Relaxed crystal structures

Y2MgHfO6 (P21/c), relaxed in r2SCAN:
{"group": "P2_1/n", "cell": {"a": 5.397, "b": 5.677, "c": 7.896, "beta": 90.99}, "sites": [["Y", "4e", 0.9784, 0.0629, 0.2534], ["Mg", "2b", 0.5, 0, 0], ["Hf", "2c", 0.5, 0, 0.5], ["O", "4e", 0.1282, 0.4453, 0.2474], ["O", "4e", 0.6922, 0.3059, 0.0627], ["O", "4e", 0.6923, 0.3015, 0.4295]]}

NdYO3 (Pnma), relaxed in r2SCAN:
{"group": "Pnma", "cell": {"a": 6.046, "b": 8.496, "c": 5.789}, "sites": [["Nd", "4c", 0.0546, 0.25, 0.9795], ["Y", "4b", 0, 0, 0.5], ["O", "4c", 0.4335, 0.25, 0.1387], ["O", "8d", 0.3057, 0.0743, 0.6918]]}

YAcO3 (Pnma), relaxed in r2SCAN:
{"group": "Pnma", "cell": {"a": 6.178, "b": 8.618, "c": 6.013}, "sites": [["Ac", "4c", 0.0472, 0.25, 0.9863], ["Y", "4b", 0, 0, 0.5], ["O", "4c", 0.4523, 0.25, 0.1141], ["O", "8d", 0.3, 0.0613, 0.699]]}

YAcO3 (Pnma), relaxed in PBE0:
{"group": "Pnma", "cell": {"a": 6.162, "b": 8.606, "c": 5.993}, "sites": [["Ac", "4c", 0.0474, 0.25, 0.9855], ["Y", "4b", 0, 0, 0.5], ["O", "4c", 0.4511, 0.25, 0.1151], ["O", "8d", 0.2996, 0.0622, 0.6996]]}

La6Y5ScO18 (P21/c), relaxed in r2SCAN:
{"group": "P2_1/n", "cell": {"a": 17.544, "b": 6.046, "c": 8.463, "beta": 90.05}, "sites": [["La", "4e", 0.3314, 0.0491, 0.2445], ["La", "4e", 0.6587, 0.0491, 0.243], ["La", "4e", 0.9949, 0.0501, 0.26], ["Sc", "2b", 0.5, 0, 0], ["Y", "4e", 0.1665, 0.0019, -0.0017], ["Y", "2c", 0.5, 0, 0.5], ["Y", "4e", 0.1676, 0.0015, 0.4984], ["O", "4e", 0.0384, 0.4478, 0.2588], ["O", "4e", 0.3766, 0.4457, 0.2517], ["O", "4e", 0.7097, 0.4415, 0.2479], ["O", "4e", 0.2316, 0.3062, 0.0744], ["O", "4e", 0.5619, 0.2956, 0.058], ["O", "4e", 0.8976, 0.3045, 0.0717], ["O", "4e", 0.2281, 0.3138, 0.4376], ["O", "4e", 0.5653, 0.3008, 0.4244], ["O", "4e", 0.9022, 0.3093, 0.443]]}

BaLa7Y7HfO24 (P1), relaxed in r2SCAN:
{"group": "P1", "cell": {"a": 8.46, "b": 10.347, "c": 8.468, "alpha": 66.62, "beta": 91.73, "gamma": 66.58}, "sites": [["Ba", "1a", 0.8927, 0.2494, 0.3574], ["La", "1a", 0.8915, 0.2498, 0.8377], ["La", "1a", 0.3942, 0.2429, 0.3563], ["La", "1a", 0.4073, 0.2473, 0.8659], ["La", "1a", 0.5913, 0.7485, 0.143], ["La", "1a", 0.0947, 0.7437, 0.6466], ["La", "1a", 0.1137, 0.7442, 0.161], ["La", "1a", 0.6075, 0.7512, 0.6562], ["Hf", "1a", 0.2498, -0.0016, 0.2495], ["Y", "1a", 0.7524, -0.0037, 0.7585], ["Y", "1a", 0.2501, -0.001, 0.7509], ["Y", "1a", 0.7489, -0.0031, 0.2498], ["Y", "1a", 0.0018, 0.4979, 0.001], ["Y", "1a", 0.4984, 0.5021, 0.503], ["Y", "1a", 0.0015, 0.5001, 0.4986], ["Y", "1a", 0.4954, 0.5016, -0.0035], ["O", "1a", 0.1676, 0.2495, 0.7096], ["O", "1a", 0.6228, 0.2494, 0.2007], ["O", "1a", 0.5326, 0.2507, 0.5925], ["O", "1a", 0.0676, 0.2339, 0.0874], ["O", "1a", 0.448, 0.7632, 0.4041], ["O", "1a", 0.9699, 0.7477, 0.914], ["O", "1a", 0.8397, 0.7506, 0.2783], ["O", "1a", 0.3365, 0.7518, 0.7821], ["O", "1a", 0.4611, 0.0486, 0.1662], ["O", "1a", 0.9659, 0.0687, 0.6924], ["O", "1a", 0.758, 0.0766, 0.9659], ["O", "1a", 0.2851, 0.0475, 0.4637], ["O", "1a", 0.2385, 0.933, 0.045], ["O", "1a", 0.7331, 0.9342, 0.5342], ["O", "1a", 0.5363, 0.9263, 0.8397], ["O", "1a", 0.0428, 0.9382, 0.3257], ["O", "1a", 0.2695, 0.4533, 0.9399], ["O", "1a", 0.7766, 0.4464, 0.488], ["O", "1a", 0.5937, 0.435, 0.784], ["O", "1a", 0.1064, 0.4445, 0.2772], ["O", "1a", 0.9107, 0.5754, 0.7115], ["O", "1a", 0.4172, 0.5712, 0.2144], ["O", "1a", 0.212, 0.5785, 0.5119], ["O", "1a", 0.717, 0.5675, 0.0159]]}

La2Y5Ac4ScO18 (P21/c), relaxed in r2SCAN:
{"group": "P2_1/n", "cell": {"a": 17.806, "b": 6.098, "c": 8.53, "beta": 90.14}, "sites": [["Ac", "4e", 0.3323, 0.043, 0.2478], ["Ac", "4e", 0.6598, 0.0497, 0.2442], ["La", "4e", 0.995, 0.048, 0.2605], ["Sc", "2b", 0.5, 0, 0], ["Y", "4e", 0.1649, -0.002, -0.0006], ["Y", "2c", 0.5, 0, 0.5], ["Y", "4e", 0.1657, -0.0021, 0.4976], ["O", "4e", 0.0322, 0.4435, 0.2587], ["O", "4e", 0.3777, 0.4582, 0.2513], ["O", "4e", 0.7031, 0.4611, 0.248], ["O", "4e", 0.2353, 0.293, 0.0672], ["O", "4e", 0.562, 0.2961, 0.0563], ["O", "4e", 0.8966, 0.3115, 0.0562], ["O", "4e", 0.2323, 0.2984, 0.4387], ["O", "4e", 0.5645, 0.3041, 0.428], ["O", "4e", 0.9033, 0.3098, 0.4513]]}

Y7Ac8ScO24 (P-1), relaxed in r2SCAN:
{"group": "P-1", "cell": {"a": 8.581, "b": 10.448, "c": 8.575, "alpha": 66.52, "beta": 91.44, "gamma": 66.36}, "sites": [["Ac", "2i", 0.6464, 0.2495, 0.6012], ["Ac", "2i", 0.1388, 0.244, 0.0938], ["Ac", "2i", 0.1527, 0.2449, 0.6133], ["Ac", "2i", 0.6594, 0.2487, 0.1053], ["Sc", "1a", 0, 0, 0], ["Y", "1f", 0.5, 0, 0.5], ["Y", "1b", 0, 0, 0.5], ["Y", "1d", 0.5, 0, 0], ["Y", "2i", 0.2493, 0.4972, 0.2507], ["Y", "2i", 0.7492, 0.5011, 0.2482], ["O", "2i", 0.9078, 0.25, 0.4514], ["O", "2i", 0.4082, 0.2488, 0.9557], ["O", "2i", 0.2891, 0.2496, 0.3415], ["O", "2i", 0.8133, 0.2408, 0.8484], ["O", "2i", 0.216, 0.0517, 0.9283], ["O", "2i", 0.7194, 0.0614, 0.4197], ["O", "2i", 0.5158, 0.0641, 0.719], ["O", "2i", 0.0209, 0.0499, 0.2167], ["O", "2i", 0.0333, 0.4343, 0.7333], ["O", "2i", 0.5258, 0.4448, 0.2237], ["O", "2i", 0.3328, 0.443, 0.5288], ["O", "2i", 0.8324, 0.4339, 0.0334]]}

TmY7Ac8O24 (P-1), relaxed in r2SCAN:
{"group": "P-1", "cell": {"a": 8.608, "b": 10.489, "c": 8.609, "alpha": 66.49, "beta": 91.52, "gamma": 66.44}, "sites": [["Ac", "2i", 0.6431, 0.2498, 0.5963], ["Ac", "2i", 0.1409, 0.2483, 0.0946], ["Ac", "2i", 0.1548, 0.2486, 0.6097], ["Ac", "2i", 0.6565, 0.2496, 0.1075], ["Tm", "1a", 0, 0, 0], ["Y", "1f", 0.5, 0, 0.5], ["Y", "1b", 0, 0, 0.5], ["Y", "1d", 0.5, 0, 0], ["Y", "2i", 0.2497, 0.4994, 0.2502], ["Y", "2i", 0.7498, 0.5003, 0.2494], ["O", "2i", 0.9082, 0.25, 0.4543], ["O", "2i", 0.4082, 0.2496, 0.9558], ["O", "2i", 0.2928, 0.2499, 0.3417], ["O", "2i", 0.7999, 0.2472, 0.8437], ["O", "2i", 0.2179, 0.0584, 0.9214], ["O", "2i", 0.719, 0.0614, 0.4189], ["O", "2i", 0.5189, 0.062, 0.7196], ["O", "2i", 0.0206, 0.0577, 0.219], ["O", "2i", 0.0311, 0.4374, 0.731], ["O", "2i", 0.529, 0.4403, 0.2284], ["O", "2i", 0.3317, 0.4398, 0.5306], ["O", "2i", 0.8315, 0.4372, 0.0318]]}

TmY7Ac8O24 (P-1), relaxed in r2SCAN:
{"group": "P-1", "cell": {"a": 8.608, "b": 8.6, "c": 8.609, "alpha": 90.04, "beta": 91.52, "gamma": 89.99}, "sites": [["Ac", "2i", 0.7677, 0.2493, 0.7207], ["Ac", "2i", 0.2655, 0.2488, 0.2193], ["Ac", "2i", 0.2797, 0.2495, 0.7338], ["Ac", "2i", 0.7807, 0.2488, 0.2324], ["Tm", "1a", 0, 0, 0], ["Y", "1f", 0.5, 0, 0.5], ["Y", "1b", 0, 0, 0.5], ["Y", "1d", 0.5, 0, 0], ["Y", "1c", 0, 0.5, 0], ["Y", "1e", 0.5, 0.5, 0], ["Y", "1g", 0, 0.5, 0.5], ["Y", "1h", 0.5, 0.5, 0.5], ["O", "2i", 0.0337, 0.2499, 0.5795], ["O", "2i", 0.5325, 0.2498, 0.0804], ["O", "2i", 0.418, 0.2498, 0.4666], ["O", "2i", 0.9233, 0.2473, 0.9673], ["O", "2i", 0.2471, 0.0586, 0.9503], ["O", "2i", 0.7497, 0.0611, 0.4498], ["O", "2i", 0.5501, 0.0613, 0.7506], ["O", "2i", 0.0494, 0.0583, 0.2479], ["O", "2i", 0.2494, 0.4399, 0.9492], ["O", "2i", 0.7496, 0.438, 0.4488], ["O", "2i", 0.5506, 0.4377, 0.7505], ["O", "2i", 0.0511, 0.4393, 0.2503]]}

TmY7Ac8O24 (P1), relaxed in r2SCAN:
{"group": "P1", "cell": {"a": 8.675, "b": 8.691, "c": 8.578, "alpha": 89.42, "beta": 91.43, "gamma": 90.66}, "sites": [["Ac", "1a", 0.768, 0.252, 0.721], ["Ac", "1a", 0.24, 0.7462, 0.2858], ["Ac", "1a", 0.2778, 0.2345, 0.2312], ["Ac", "1a", 0.7321, 0.7236, 0.7797], ["Ac", "1a", 0.29, 0.2207, 0.7292], ["Ac", "1a", 0.7199, 0.721, 0.2708], ["Tm", "1a", 0.7641, 0.2829, 0.2308], ["Ac", "1a", 0.2274, 0.7483, 0.7656], ["Ac", "1a", -0.004, -0.0111, 0.0067], ["Y", "1a", 0.5204, -0.0065, 0.4935], ["Y", "1a", -0.0017, -0.0072, 0.4938], ["Y", "1a", 0.516, -0.016, 0.0038], ["Y", "1a", 0.0024, 0.4739, 0.0076], ["Y", "1a", 0.4937, 0.4811, 0.0051], ["Y", "1a", 0.0023, 0.4819, 0.4996], ["Y", "1a", 0.4956, 0.4903, 0.5028], ["O", "1a", 0.0373, 0.2327, 0.5945], ["O", "1a", 0.9698, 0.7326, 0.4196], ["O", "1a", 0.5447, 0.2331, 0.102], ["O", "1a", 0.4668, 0.7269, 0.9206], ["O", "1a", 0.4317, 0.2401, 0.4741], ["O", "1a", 0.5804, 0.7406, 0.5332], ["O", "1a", 0.8776, 0.2397, 0.9917], ["O", "1a", 0.0905, 0.7129, 0.0357], ["O", "1a", 0.2708, 0.0233, 0.9306], ["O", "1a", 0.7443, 0.8758, 0.0326], ["O", "1a", 0.7627, 0.0774, 0.4078], ["O", "1a", 0.2641, 0.9433, 0.5619], ["O", "1a", 0.5725, 0.0465, 0.7487], ["O", "1a", 0.4635, 0.9185, 0.2508], ["O", "1a", 0.1098, 0.0128, 0.265], ["O", "1a", 0.9523, 0.9043, 0.7343], ["O", "1a", 0.2468, 0.39, 0.9669], ["O", "1a", 0.7458, 0.5175, 0.0793], ["O", "1a", 0.7452, 0.4352, 0.4363], ["O", "1a", 0.2488, 0.5508, 0.5486], ["O", "1a", 0.5513, 0.4286, 0.7544], ["O", "1a", 0.4422, 0.5415, 0.2525], ["O", "1a", 0.0283, 0.3887, 0.2574], ["O", "1a", 0.9311, 0.5186, 0.754]]}
